Relaxed structures from a DFT study of an O vacancy in a stack of amorphous ZrO2 between TiN(001) electrodes

They can include metastable forms and reference structures, such as a clean host or a free molecule. Learned potentials proposed many of the starting structures, and made any amorphous part.

A periodic cell (N65O103Ti65Zr52, net moment 0.1 μB), relaxed in r2SCAN:
285
Lattice="10.79 0 0 0 10.79 0 -0.0182 1.309 27.4217" pbc="T T T"
N 3.285 1.697 0.031
Ti 9.57 2.949 0.034
Ti 2.803 3.765 0.049
Ti 6.99 4.642 0.033
N 4.095 8.354 0.002
N 5.766 0.036 0.094
Ti 7.794 0.395 0.081
Ti 1.29 1.278 0.083
Ti 5.283 2.07 0.064
N 0.792 3.346 0.059
Ti 0.407 5.405 0.071
N 2.438 5.835 0.098
Ti 4.501 6.273 0.075
N 6.594 6.66 0.071
Ti 8.651 7.055 0.066
Ti 2.045 7.936 0.113
Ti 6.146 8.721 0.114
Ti 10.395 9.565 0.085
N 1.623 9.998 0.133
Ti 3.696 10.444 0.067
N 7.843 0.441 2.142
Ti 9.925 0.861 2.075
N 5.346 2.11 2.138
Ti 7.419 2.509 2.077
N 9.498 2.93 2.111
N 2.857 3.764 2.132
Ti 4.934 4.191 2.096
N 7.008 4.588 2.1
Ti 9.072 4.991 2.079
N 0.365 5.42 2.139
N 4.516 6.257 2.149
N 8.672 7.075 2.127
Ti 10.76 7.503 2.143
Ti 4.098 8.336 2.146
Ti 8.249 9.16 2.101
N 1.206 1.278 2.162
Ti 3.28 1.69 2.159
Ti 0.781 3.347 2.169
Ti 2.445 5.834 2.181
Ti 6.594 6.653 2.165
N 2.03 7.917 2.176
N 6.179 8.744 2.166
N 10.332 9.573 2.153
Ti 1.61 9.997 2.201
N 3.693 10.413 2.17
Ti 5.771 10.836 2.175
N 7.425 2.517 4.219
Ti 9.492 2.929 4.247
N 4.933 4.181 4.239
Ti 7.01 4.587 4.22
N 9.081 5.006 4.24
Ti 0.35 5.416 4.241
N 6.593 6.669 4.247
Ti 8.676 7.079 4.238
N 8.258 9.158 4.249
Ti 7.855 0.446 4.254
N 9.914 0.859 4.263
Ti 1.185 1.28 4.271
N 3.273 1.693 4.278
Ti 5.353 2.113 4.259
N 0.776 3.352 4.275
Ti 2.863 3.763 4.267
N 2.44 5.843 4.264
Ti 4.517 6.257 4.258
N 10.741 7.5 4.258
Ti 2.033 7.917 4.266
N 4.104 8.334 4.276
Ti 6.18 8.75 4.261
Ti 10.318 9.581 4.268
N 1.614 9.99 4.288
Ti 3.693 10.409 4.297
N 5.769 10.82 4.275
Ti 7.426 2.517 6.346
N 7.005 4.593 6.332
Ti 2.425 5.858 6.348
Ti 6.601 6.678 6.326
N 7.845 0.44 6.381
Ti 9.919 0.856 6.449
N 1.191 1.278 6.37
Ti 3.262 1.683 6.417
N 5.351 2.107 6.369
N 9.494 2.936 6.372
Ti 0.775 3.366 6.383
N 2.85 3.78 6.362
Ti 4.932 4.187 6.387
Ti 9.072 5.015 6.394
N 0.357 5.427 6.382
N 4.516 6.266 6.366
N 8.67 7.085 6.36
Ti 10.74 7.507 6.361
N 2.03 7.922 6.414
Ti 4.116 8.336 6.402
N 6.181 8.749 6.388
Ti 8.25 9.14 6.378
N 10.329 9.572 6.394
Ti 1.612 9.988 6.388
N 3.692 10.4 6.389
Ti 5.775 10.826 6.381
Ti 7.843 0.42 8.447
Ti 1.121 1.275 8.424
Ti 5.438 2.092 8.42
N 7.42 2.507 8.444
Ti 2.827 3.87 8.402
Ti 6.997 4.607 8.415
Ti 4.516 6.339 8.447
N 6.594 6.683 8.401
Ti 8.641 7.098 8.44
Ti 3.702 10.309 8.433
N 3.264 1.672 8.464
Ti 9.434 2.943 8.46
N 0.784 3.388 8.532
N 4.916 4.197 8.52
Ti 0.35 5.482 8.465
N 2.43 5.86 8.464
N 10.75 7.492 8.495
Ti 2.027 7.894 8.544
Ti 6.216 8.735 8.473
N 8.257 9.135 8.508
Ti 10.348 9.502 8.463
N 1.608 9.997 8.518
N 9.891 0.842 8.636
N 9.063 5.023 8.559
N 4.126 8.335 8.569
N 5.787 10.835 8.565
O 6.919 4.532 10.406
O 9.582 2.981 10.515
O 2.931 3.643 10.454
O 4.562 6.345 10.539
O 8.617 7.007 10.5
Zr 3.136 1.523 10.563
O 1.084 1.573 10.606
O 5.187 2.123 10.609
O 2.228 7.966 10.616
O 6.223 8.843 10.611
O 10.127 9.484 10.645
O 3.946 10.393 10.657
O 7.908 10.96 10.719
Zr 4.938 4.39 10.759
Zr 9.945 0.844 10.913
Zr 8.819 5.038 10.91
Zr 0.851 3.735 11.002
Zr 4.22 8.258 11.317
Zr 5.951 11.063 11.252
Zr 8.178 8.724 11.404
Zr 0.818 8.648 11.888
O 10.205 4.477 12.493
O 0.617 10.548 12.611
O 3.211 1.591 12.669
O 1.935 4.247 12.701
O 10.189 7.605 12.738
O 9.566 1.629 12.766
O 5.124 4.289 12.842
O 7.754 4.786 12.803
O 5.546 9.853 12.823
O 4.738 7.213 13.021
O 7.513 7.501 13.01
O 2.743 8.912 12.97
O 6.278 1.463 13.103
O 8.488 9.868 13.262
Zr 8.721 3.251 13.691
Zr 6.306 5.984 13.727
Zr 4.687 2.517 13.788
Zr 2.384 10.868 13.797
Zr 0.794 4.909 14.072
Zr 9.861 11.103 14.36
Zr 9.008 7.836 14.468
Zr 6.57 10.459 14.495
O 1.762 6.658 14.591
Zr 3.549 7.702 14.691
O 1.036 1.085 14.838
O 4.102 0.709 14.865
O 10.379 3.367 14.918
O 8.102 1.367 14.952
O 10.531 9.265 14.987
O 4.817 5.993 15.165
O 7.801 3.92 15.33
O 10.048 6.118 15.317
O 7.451 6.597 15.462
O 5.15 8.927 15.491
O 2.471 9.543 15.51
O 7.801 9.147 15.596
O 5.317 3.077 15.683
O 1.743 4.391 16.01
Zr 3.902 4.54 16.201
O 6.144 11.243 16.451
O 10.118 11.43 16.514
Zr 7.152 2.341 16.631
Zr 0.36 2.44 16.647
O 3.1 7.034 16.71
Zr 4.02 10.487 16.667
Zr 8.687 5.183 16.759
Zr 1.069 6.435 16.755
Zr 0.673 9.905 16.753
Zr 6.651 8.121 17.007
O 10.667 7.989 17.24
O 1.899 1.038 17.396
O 9.239 3.008 17.477
O 6.947 4.297 17.664
O 10.468 5.344 17.878
O 8.091 6.777 17.974
O 5.097 9.226 18.034
O 3.877 3.876 18.059
O 5.374 6.706 18.083
O 2.406 9.335 18.071
O 4.331 0.927 18.222
O 7.668 9.27 18.417
O 0.945 3.126 18.516
O 7.467 1.533 18.572
O 1.904 6.404 18.734
Zr 3.645 7.663 18.71
O 10.645 9.878 18.724
Zr 2.909 2.341 18.821
Zr 9.336 8.243 18.96
Zr 6.106 10.87 19.053
Zr 6.344 5.353 19.27
Zr 9.087 2.441 19.639
Zr 0.741 5.083 19.73
Zr 1.578 10.13 19.772
O 7.844 4.02 20.185
O 9.974 6.526 20.337
O 5.167 1.589 20.398
O 2.414 1.066 20.492
O 10.563 1.07 20.523
O 2.32 3.655 20.479
O 3.968 6.706 20.507
O 3.537 9.396 20.456
O 5.253 4.286 20.572
O 7.24 6.569 20.68
O 6.151 9.93 20.8
O 10.285 3.795 20.909
O 9.121 9.038 20.893
O 1.223 8.651 20.983
O 8.026 1.581 21.22
O 1.604 6.01 21.539
Zr 3.54 4.881 21.597
Zr 8.677 5.258 21.662
Zr 1.155 2.318 21.833
Zr 6.225 2.773 21.763
Zr 4.178 11.175 21.786
Zr 6.97 8.379 21.892
Zr 3.178 7.992 22.049
Zr 9.326 10.905 21.986
Zr 10.552 7.711 22.097
O 5.308 7.883 22.607
O 5.53 1.315 22.926
O 2.744 1.53 22.884
O 8.399 7.08 22.885
O 4.564 3.768 22.96
O 7.554 4.02 22.959
O 10.408 1.669 23.088
O 1.859 3.865 23.069
O 10.281 5.657 23.136
O 10.492 9.6 23.079
O 3.577 9.706 23.136
O 7.806 10.027 23.096
O 3.5 6.186 23.252
O 1.458 7.759 23.417
Zr 1.491 5.714 23.9
Zr 3.305 2.751 24.527
Zr 9.07 6.379 24.82
Zr 0.243 8.878 24.947
Zr 4.776 5.78 24.985
Zr 10.24 2.134 25.139
Zr 7.272 3.618 25.109
Zr 4.054 9.742 25.138
Zr 7.98 10.338 25.131
O 8.003 1.682 25.195
O 6.953 5.758 25.196
O 9.354 4.152 25.276
O 2.878 4.907 25.338
O 1.355 2.57 25.392
O 5.23 3.538 25.38
O 0.3 6.692 25.425
O 4.443 7.65 25.44
O 8.854 8.412 25.357
O 10.184 10.841 25.415
O 3.727 11.764 25.432
O 2.081 9.338 25.534
O 6.077 10.008 25.45
N 7.387 3.795 27.315
N 4.893 5.524 27.302
N 9.052 6.3 27.296
N 9.934 2.16 27.35
N 10.76 8.808 27.385
N 8.218 10.444 27.39

A periodic cell (N65O103Ti65Zr52), relaxed in r2SCAN:
285
Lattice="10.79 0 0 0 10.79 0 -0.0182 1.309 27.4217" pbc="T T T"
N 3.287 1.705 0.026
Ti 9.573 2.962 0.032
Ti 7 4.654 0.028
N 4.091 8.363 0.001
N 5.766 0.047 0.093
Ti 7.795 0.411 0.081
Ti 1.289 1.286 0.081
Ti 5.287 2.077 0.059
N 0.795 3.353 0.066
Ti 2.803 3.773 0.05
Ti 0.406 5.413 0.068
N 2.44 5.842 0.103
Ti 4.503 6.287 0.078
N 6.595 6.671 0.073
Ti 8.654 7.061 0.063
Ti 2.042 7.94 0.094
Ti 6.141 8.733 0.111
Ti 10.398 9.569 0.077
N 1.621 10.003 0.129
Ti 3.696 10.451 0.067
N 7.846 0.453 2.14
Ti 9.927 0.87 2.076
N 5.349 2.122 2.134
Ti 7.421 2.52 2.075
N 9.501 2.941 2.111
N 2.86 3.775 2.131
Ti 4.937 4.204 2.091
N 7.012 4.601 2.097
Ti 9.075 5.003 2.086
N 0.367 5.431 2.139
N 4.518 6.269 2.148
N 8.674 7.087 2.127
Ti 10.762 7.516 2.148
Ti 4.099 8.346 2.144
Ti 8.25 9.173 2.102
N 10.333 9.584 2.147
N 1.208 1.288 2.159
Ti 3.283 1.702 2.156
Ti 0.785 3.356 2.171
Ti 2.447 5.845 2.18
Ti 6.596 6.666 2.165
N 2.031 7.927 2.171
N 6.179 8.756 2.165
Ti 1.61 10.006 2.198
N 3.694 10.424 2.168
Ti 5.774 10.846 2.173
Ti 7.858 0.46 4.249
N 7.428 2.532 4.217
Ti 9.495 2.943 4.247
N 4.936 4.195 4.235
Ti 7.013 4.601 4.218
N 9.084 5.02 4.242
Ti 0.354 5.429 4.242
N 6.596 6.683 4.245
Ti 8.678 7.093 4.238
N 8.261 9.172 4.248
N 9.917 0.873 4.263
Ti 1.188 1.293 4.264
N 3.276 1.707 4.274
Ti 5.357 2.126 4.255
N 0.78 3.365 4.274
Ti 2.867 3.777 4.264
N 2.443 5.856 4.262
Ti 4.521 6.272 4.254
N 10.744 7.513 4.256
Ti 2.038 7.931 4.268
N 4.107 8.348 4.276
Ti 6.181 8.765 4.261
Ti 10.322 9.595 4.265
N 1.617 10.004 4.285
Ti 3.696 10.422 4.292
N 5.772 10.834 4.274
Ti 7.431 2.533 6.344
N 7.011 4.61 6.329
Ti 2.429 5.873 6.344
Ti 6.605 6.695 6.322
N 7.849 0.457 6.377
N 1.196 1.295 6.366
Ti 3.267 1.699 6.412
N 5.357 2.123 6.362
N 9.499 2.953 6.368
Ti 0.78 3.381 6.38
N 2.855 3.796 6.356
Ti 4.938 4.202 6.385
Ti 9.076 5.032 6.39
N 0.361 5.443 6.381
N 4.52 6.283 6.359
N 8.673 7.101 6.358
Ti 10.742 7.522 6.356
N 2.033 7.938 6.41
Ti 4.12 8.354 6.406
N 6.185 8.766 6.386
Ti 8.254 9.158 6.376
N 10.333 9.589 6.391
Ti 1.616 10.006 6.383
N 3.696 10.417 6.383
Ti 5.779 10.842 6.381
Ti 9.924 0.874 6.453
Ti 7.847 0.438 8.438
Ti 1.127 1.291 8.423
Ti 5.448 2.114 8.409
N 7.427 2.527 8.445
Ti 2.827 3.891 8.394
Ti 7.01 4.63 8.41
Ti 4.52 6.355 8.436
N 6.599 6.701 8.398
Ti 8.647 7.117 8.436
Ti 3.703 10.329 8.427
N 3.272 1.695 8.451
Ti 9.44 2.965 8.451
N 0.789 3.405 8.536
N 4.924 4.215 8.505
Ti 0.355 5.499 8.464
N 2.434 5.878 8.458
N 10.752 7.51 8.49
Ti 2.024 7.911 8.527
Ti 6.223 8.751 8.468
N 8.263 9.154 8.512
Ti 10.353 9.522 8.459
N 1.612 10.015 8.513
N 9.893 0.863 8.63
N 9.072 5.043 8.559
N 4.127 8.354 8.584
N 5.793 10.855 8.572
O 6.941 4.558 10.412
Zr 3.142 1.546 10.539
O 9.592 3.012 10.519
O 2.932 3.667 10.45
O 4.557 6.358 10.517
O 8.616 7.028 10.496
O 1.092 1.576 10.617
O 5.197 2.144 10.618
O 2.196 7.975 10.614
O 6.226 8.866 10.611
O 10.147 9.518 10.65
O 3.947 10.413 10.644
Zr 4.952 4.405 10.712
O 7.915 10.971 10.732
Zr 9.934 0.889 10.877
Zr 8.84 5.061 10.914
Zr 0.867 3.741 11.005
Zr 4.196 8.273 11.243
Zr 5.954 11.075 11.216
Zr 8.194 8.744 11.4
Zr 0.813 8.674 11.902
O 10.252 4.517 12.502
O 3.234 1.621 12.648
O 10.131 7.661 12.712
O 0.603 10.561 12.659
O 9.57 1.665 12.765
O 1.979 4.16 12.753
O 5.127 4.355 12.803
O 7.785 4.799 12.833
O 5.588 9.93 12.826
O 2.754 8.986 12.939
O 4.711 7.266 12.965
O 7.485 7.532 13.001
O 6.314 1.549 13.15
O 8.484 9.885 13.298
Zr 4.702 2.567 13.727
Zr 8.748 3.271 13.709
Zr 6.262 6.016 13.672
Zr 2.394 10.929 13.788
Zr 0.847 4.933 14.059
Zr 9.919 11.111 14.333
O 1.729 6.733 14.497
Zr 8.987 7.847 14.457
Zr 6.605 10.494 14.482
Zr 3.531 7.771 14.632
O 1.052 1.212 14.786
O 4.099 0.769 14.864
O 8.185 1.337 14.976
O 10.38 3.469 14.996
O 10.523 9.261 15.013
O 4.838 6.142 15.146
O 10.045 6.145 15.308
O 7.733 3.83 15.355
O 7.46 6.558 15.434
O 4.739 3.395 15.526
O 5.134 8.999 15.461
O 2.45 9.595 15.5
O 7.761 9.117 15.621
O 1.901 4.506 16.005
O 6.154 11.348 16.427
Zr 3.937 4.925 16.522
O 10.18 11.436 16.509
Zr 0.432 2.431 16.639
Zr 4.011 10.523 16.634
Zr 7.362 2.245 16.729
Zr 8.675 5.165 16.718
Zr 1.006 6.46 16.726
O 3.046 7.079 16.651
Zr 0.651 9.874 16.793
Zr 6.611 8.06 16.956
O 10.599 7.977 17.265
O 1.965 1.047 17.353
O 9.282 2.933 17.515
O 6.937 4.186 17.651
O 10.46 5.313 17.826
O 5.23 6.525 17.95
O 8.016 6.695 17.961
O 5.078 9.165 18.002
O 2.35 9.321 18.086
O 4.355 0.881 18.24
O 4.014 3.922 18.23
O 7.611 9.189 18.408
O 1.06 3.162 18.461
O 7.551 1.403 18.627
O 1.926 6.361 18.669
Zr 3.613 7.701 18.74
O 10.605 9.854 18.745
Zr 2.981 2.338 18.837
Zr 9.29 8.198 18.989
Zr 6.101 10.811 19.07
Zr 6.337 5.294 19.25
Zr 9.111 2.405 19.708
Zr 0.767 5.067 19.73
Zr 1.536 10.124 19.811
O 7.859 4.006 20.16
O 9.971 6.49 20.301
O 5.186 1.593 20.393
O 3.534 9.36 20.415
O 10.599 1.031 20.537
O 2.441 1.055 20.478
O 2.34 3.624 20.493
O 3.971 6.699 20.483
O 5.309 4.309 20.646
O 7.23 6.579 20.617
O 6.127 9.919 20.82
O 10.315 3.764 20.884
O 9.095 9.018 20.898
O 1.234 8.636 20.998
O 8.052 1.583 21.267
O 1.617 5.976 21.489
Zr 3.552 4.859 21.609
Zr 8.685 5.265 21.639
Zr 6.235 2.758 21.8
Zr 4.192 11.163 21.784
Zr 1.185 2.299 21.855
Zr 6.968 8.348 21.897
Zr 3.18 7.972 22.05
Zr 9.34 10.877 22.019
Zr 10.534 7.691 22.124
O 5.305 7.852 22.601
O 5.543 1.27 22.927
O 2.752 1.505 22.894
O 8.357 7.03 22.866
O 4.55 3.703 22.956
O 7.556 4.014 22.955
O 10.411 1.679 23.09
O 1.871 3.856 23.075
O 10.287 5.623 23.115
O 10.546 9.624 23.054
O 3.587 9.69 23.116
O 7.82 9.994 23.105
O 3.508 6.16 23.246
O 1.486 7.73 23.399
Zr 1.493 5.708 23.914
Zr 3.309 2.756 24.545
Zr 9.115 6.416 24.77
Zr 0.209 8.848 24.916
Zr 4.788 5.794 25.011
Zr 10.236 2.137 25.134
Zr 7.292 3.653 25.111
Zr 4.034 9.744 25.132
Zr 7.971 10.351 25.146
O 7.995 1.697 25.199
O 6.939 5.774 25.201
O 9.37 4.148 25.284
O 2.88 4.908 25.346
O 1.351 2.576 25.397
O 5.24 3.543 25.377
O 0.334 6.672 25.445
O 4.442 7.665 25.439
O 8.842 8.429 25.375
O 10.171 10.849 25.413
O 3.724 11.767 25.438
O 2.08 9.316 25.529
O 6.066 10.016 25.454
N 7.391 3.81 27.321
N 4.895 5.536 27.302
N 9.059 6.311 27.31
N 9.935 2.168 27.352
N 10.758 8.814 27.394
N 8.215 10.455 27.394

A periodic cell (N65O103Ti65Zr52), relaxed in r2SCAN:
285
Lattice="10.79 0 0 0 10.79 0 -0.0182 1.309 27.4217" pbc="T T T"
N 3.29 1.714 0.028
Ti 9.576 2.968 0.032
Ti 2.804 3.778 0.048
Ti 7.003 4.663 0.027
N 4.096 8.374 0.003
N 5.767 0.056 0.09
Ti 7.795 0.423 0.079
Ti 1.294 1.295 0.08
Ti 5.286 2.086 0.053
N 0.797 3.361 0.065
Ti 0.414 5.425 0.062
N 2.444 5.852 0.106
Ti 4.502 6.298 0.08
N 6.598 6.68 0.072
Ti 8.658 7.072 0.064
Ti 2.047 7.951 0.096
Ti 6.143 8.74 0.111
Ti 10.403 9.581 0.079
N 1.624 10.014 0.129
Ti 3.698 10.462 0.066
N 7.842 0.458 2.139
Ti 9.925 0.876 2.075
N 5.346 2.126 2.13
Ti 7.417 2.525 2.073
N 9.498 2.946 2.108
N 2.858 3.78 2.131
Ti 4.934 4.207 2.085
N 7.009 4.606 2.096
Ti 9.073 5.008 2.081
N 0.365 5.436 2.139
N 8.673 7.092 2.127
Ti 10.761 7.52 2.149
Ti 4.097 8.351 2.147
Ti 8.247 9.178 2.102
N 10.331 9.589 2.148
N 1.205 1.294 2.159
Ti 3.28 1.707 2.156
Ti 0.782 3.361 2.17
Ti 2.445 5.849 2.182
N 4.515 6.274 2.151
Ti 6.593 6.67 2.165
N 2.029 7.933 2.172
N 6.176 8.761 2.165
Ti 1.609 10.012 2.2
N 3.692 10.429 2.168
Ti 5.77 10.852 2.17
Ti 7.848 0.459 4.249
N 7.419 2.532 4.214
Ti 9.486 2.943 4.243
N 4.927 4.194 4.236
Ti 7.003 4.6 4.217
N 9.076 5.02 4.24
Ti 0.346 5.429 4.243
N 6.588 6.682 4.244
Ti 8.67 7.093 4.238
N 8.253 9.171 4.247
N 9.909 0.873 4.26
Ti 1.18 1.293 4.266
N 3.267 1.706 4.277
Ti 5.347 2.127 4.256
N 0.772 3.365 4.273
Ti 2.859 3.776 4.266
N 2.434 5.856 4.264
Ti 4.512 6.27 4.256
N 10.736 7.513 4.257
Ti 2.029 7.931 4.269
N 4.098 8.348 4.277
Ti 6.172 8.764 4.262
Ti 10.313 9.595 4.265
N 1.609 10.004 4.286
Ti 3.687 10.423 4.294
N 5.762 10.834 4.275
Ti 7.414 2.528 6.34
N 6.995 4.604 6.327
Ti 2.416 5.867 6.347
Ti 6.59 6.689 6.323
N 7.834 0.451 6.374
Ti 9.908 0.868 6.448
N 1.181 1.29 6.366
Ti 3.252 1.694 6.418
N 5.341 2.118 6.364
N 9.484 2.948 6.364
Ti 0.765 3.377 6.379
N 2.84 3.791 6.362
Ti 4.921 4.196 6.39
Ti 9.061 5.027 6.39
N 0.347 5.438 6.383
N 4.505 6.277 6.364
N 8.659 7.096 6.358
Ti 10.729 7.516 6.356
N 2.019 7.933 6.412
Ti 4.105 8.348 6.404
N 6.17 8.761 6.385
Ti 8.239 9.151 6.374
N 10.319 9.583 6.391
Ti 1.602 10.001 6.384
N 3.681 10.411 6.387
Ti 5.762 10.837 6.384
Ti 7.828 0.426 8.434
Ti 1.109 1.286 8.423
Ti 5.425 2.108 8.413
N 7.406 2.516 8.437
Ti 9.419 2.954 8.448
Ti 2.806 3.88 8.404
Ti 6.983 4.618 8.408
Ti 4.502 6.345 8.444
N 6.58 6.691 8.4
Ti 8.627 7.11 8.435
Ti 3.679 10.318 8.434
N 3.249 1.684 8.465
N 0.768 3.396 8.533
N 4.899 4.206 8.519
Ti 0.338 5.491 8.466
N 2.416 5.869 8.464
N 10.734 7.501 8.493
Ti 2.012 7.902 8.532
Ti 6.2 8.736 8.465
N 8.243 9.144 8.503
Ti 10.336 9.51 8.456
N 1.592 10.005 8.515
N 9.874 0.85 8.619
N 9.049 5.035 8.556
N 4.109 8.343 8.575
N 5.772 10.845 8.587
O 6.905 4.525 10.403
O 9.555 2.985 10.499
O 2.903 3.658 10.47
O 4.547 6.347 10.547
O 8.59 7.024 10.502
Zr 3.112 1.538 10.558
O 1.064 1.571 10.621
O 5.171 2.126 10.598
O 2.199 7.966 10.619
O 6.195 8.841 10.606
Zr 4.921 4.385 10.736
O 10.107 9.49 10.653
O 3.904 10.39 10.653
O 7.886 10.943 10.709
Zr 9.91 0.86 10.864
Zr 8.801 5.052 10.893
Zr 0.817 3.726 11.018
Zr 5.922 11.047 11.169
Zr 4.181 8.251 11.3
Zr 8.154 8.736 11.404
Zr 0.79 8.649 11.889
O 10.138 4.463 12.473
O 0.607 10.537 12.639
O 3.261 1.585 12.676
O 9.476 1.596 12.725
O 10.156 7.602 12.743
O 1.865 4.136 12.768
O 5.085 4.274 12.845
O 7.703 4.829 12.796
O 5.553 9.899 12.8
O 4.696 7.228 13.027
O 7.471 7.519 13.026
O 2.707 8.895 12.984
O 6.318 1.532 13.071
O 8.456 9.856 13.287
Zr 8.575 3.201 13.634
Zr 6.238 5.996 13.692
Zr 4.753 2.479 13.762
Zr 2.387 10.874 13.794
Zr 0.686 4.839 14.093
Zr 9.892 11.12 14.327
Zr 8.982 7.821 14.456
Zr 6.571 10.408 14.48
O 1.685 6.609 14.636
Zr 3.459 7.66 14.702
O 1.047 1.159 14.765
O 10.207 3.258 14.829
O 8.056 1.299 14.946
O 4.156 11.466 14.86
O 10.494 9.253 14.98
O 4.673 5.895 15.12
O 7.7 3.896 15.318
O 9.931 6.078 15.328
O 7.319 6.557 15.489
O 5.133 8.896 15.477
O 2.438 9.58 15.51
O 7.778 9.097 15.608
O 5.287 3.01 15.682
O 1.389 4.305 16.013
O 6.166 11.166 16.51
O 10.122 11.415 16.463
Zr 7.208 2.229 16.622
Zr 0.337 2.472 16.58
Zr 4.863 4.73 16.724
Zr 8.686 5.158 16.734
O 3.052 7.201 16.734
Zr 4.008 10.466 16.668
Zr 1.115 6.318 16.768
Zr 0.625 9.837 16.768
Zr 6.635 8.109 16.984
O 10.678 7.92 17.245
O 1.903 1.112 17.291
O 9.131 3.072 17.383
O 6.669 4.268 17.617
O 3.552 3.939 17.911
O 10.433 5.329 17.931
O 5.299 6.512 17.99
O 8.025 6.689 18.007
O 5.077 9.156 18.043
O 2.365 9.413 18.113
O 4.33 0.951 18.2
O 7.674 9.205 18.398
O 7.562 1.49 18.559
O 0.653 2.929 18.626
Zr 2.814 2.298 18.73
O 1.922 6.371 18.74
Zr 3.59 7.705 18.736
O 10.595 9.851 18.713
Zr 9.337 8.189 18.988
Zr 6.14 10.866 19.028
Zr 6.469 5.462 19.417
Zr 9.234 2.492 19.575
Zr 0.734 5.09 19.773
Zr 1.492 10.135 19.839
O 8.021 4.164 20
O 2.478 1.061 20.445
O 5.268 1.532 20.376
O 2.319 3.642 20.407
O 9.999 6.506 20.366
O 5.341 4.271 20.537
O 4.049 6.688 20.476
O 3.543 9.375 20.452
O 10.676 11.763 20.553
O 7.301 6.674 20.726
O 6.204 9.896 20.757
O 9.131 9.037 20.904
O 10.331 3.768 20.987
O 1.251 8.599 20.97
O 8.14 1.666 21.175
O 1.669 5.974 21.518
Zr 3.575 4.839 21.559
Zr 8.764 5.253 21.711
Zr 4.182 11.137 21.744
Zr 1.202 2.304 21.829
Zr 6.25 2.695 21.778
Zr 7.016 8.437 21.957
Zr 9.364 10.94 21.995
Zr 10.552 7.728 22.146
Zr 3.232 7.963 22.06
O 5.331 7.916 22.622
O 5.571 1.226 22.901
O 2.763 1.493 22.868
O 4.565 3.639 22.862
O 7.565 4.003 22.915
O 8.41 7.051 22.914
O 1.915 3.855 23.047
O 10.571 9.654 23.049
O 10.43 1.698 23.086
O 10.328 5.63 23.146
O 3.581 9.706 23.119
O 7.85 10.058 23.112
O 3.578 6.129 23.223
O 1.533 7.742 23.402
Zr 1.538 5.718 23.895
Zr 3.322 2.758 24.511
Zr 9.149 6.436 24.805
Zr 0.23 8.874 24.915
Zr 4.804 5.816 25.033
Zr 10.251 2.155 25.13
Zr 7.299 3.668 25.104
Zr 4.047 9.763 25.123
O 8.004 1.715 25.198
O 6.951 5.783 25.197
Zr 7.988 10.374 25.163
O 5.242 3.556 25.339
O 9.374 4.158 25.279
O 2.893 4.917 25.337
O 1.366 2.591 25.385
O 0.371 6.692 25.447
O 4.435 7.684 25.438
O 8.86 8.453 25.379
O 10.183 10.868 25.416
O 3.73 11.783 25.43
O 2.094 9.338 25.536
O 6.078 10.023 25.451
N 9.939 2.179 27.35
N 7.391 3.818 27.312
N 4.898 5.544 27.3
N 9.066 6.322 27.302
N 10.764 8.826 27.397
N 8.219 10.466 27.398
